Relaxed structures: La2SbO2

Films of La2SbO2 were cut with (100) or (101) faces. Each has the bulk's composition, and bare surfaces. Indices refer to the conventional cell of the ordered crystal (I4/mmm). The in-plane lattice was held at the bulk's, and all atoms relaxed.

The (100) surface of La2SbO2 (I4/mmm), 8.0 Å film, relaxed in r2SCAN:
20
Lattice="14.0568 0 0 0 4.0534 0 0 0 19.0091" pbc="T T F"
O 3.096 0 6.451
O 10.961 0 6.451
La 2.102 2.027 6.665
La 11.955 2.027 6.665
Sb 7.028 2.027 7.334
La 4.619 0 8.337
La 9.438 0 8.337
O 3.38 2.027 8.485
O 10.677 2.027 8.485
Sb 0 0 8.781
Sb 7.028 2.027 10.228
O 3.648 0 10.524
O 10.408 0 10.524
La 2.41 2.027 10.672
La 11.647 2.027 10.672
Sb 0 0 11.675
La 4.927 0 12.345
La 9.13 0 12.345
O 3.933 2.027 12.558
O 10.124 2.027 12.558

The (100) surface of La2SbO2 (I4/mmm), 8.0 Å film, relaxed in PBEsol:
20
Lattice="13.8696 0 0 0 4.006 0 0 0 19.0091" pbc="T T F"
O 3.043 0 6.478
O 10.826 0 6.478
La 2.046 2.003 6.702
La 11.824 2.003 6.702
Sb 6.935 2.003 7.314
La 4.562 0 8.344
La 9.307 0 8.344
O 3.329 2.003 8.498
O 10.541 2.003 8.498
Sb 0 0 8.807
Sb 6.935 2.003 10.202
O 3.606 0 10.511
O 10.264 0 10.511
La 2.373 2.003 10.665
La 11.497 2.003 10.665
Sb 0 0 11.695
La 4.889 0 12.307
La 8.981 0 12.307
O 3.892 2.003 12.531
O 9.978 2.003 12.531

The (101) surface of La2SbO2 (I4/mmm), 11.5 Å film, relaxed in r2SCAN:
15
Lattice="7.5903 0.0029 0 -1.0838 3.9058 0 0 0 23.3001" pbc="T T F"
O 5.048 3.504 6.522
La 6.612 1.835 6.699
Sb 1.639 0.455 8.467
O 5.422 1.504 8.544
La 3.735 3.14 8.598
La 6.769 1.878 10.544
O 4.945 3.476 10.588
Sb 2.171 0.602 11.65
O 5.903 1.638 12.712
La 4.079 3.235 12.756
La -0.478 1.971 14.703
Sb 2.703 0.75 14.833
O 5.426 3.609 14.756
La 4.236 3.279 16.601
O 5.801 1.61 16.778

The (101) surface of La2SbO2 (I4/mmm), 11.5 Å film, relaxed in PBEsol:
15
Lattice="7.491 -0.0001 0 -1.0711 3.8602 0 0 0 23.3001" pbc="T T F"
O 4.985 3.462 6.566
La 6.547 1.817 6.74
Sb 1.607 0.446 8.511
O 5.354 1.486 8.567
La 3.683 3.101 8.618
La 6.683 1.854 10.55
O 4.876 3.432 10.594
Sb 2.142 0.594 11.65
O 5.829 1.617 12.706
La 4.022 3.195 12.75
La -0.469 1.948 14.683
O 5.35 3.563 14.733
Sb 2.677 0.743 14.789
La 4.157 3.232 16.56
O 5.719 1.587 16.734
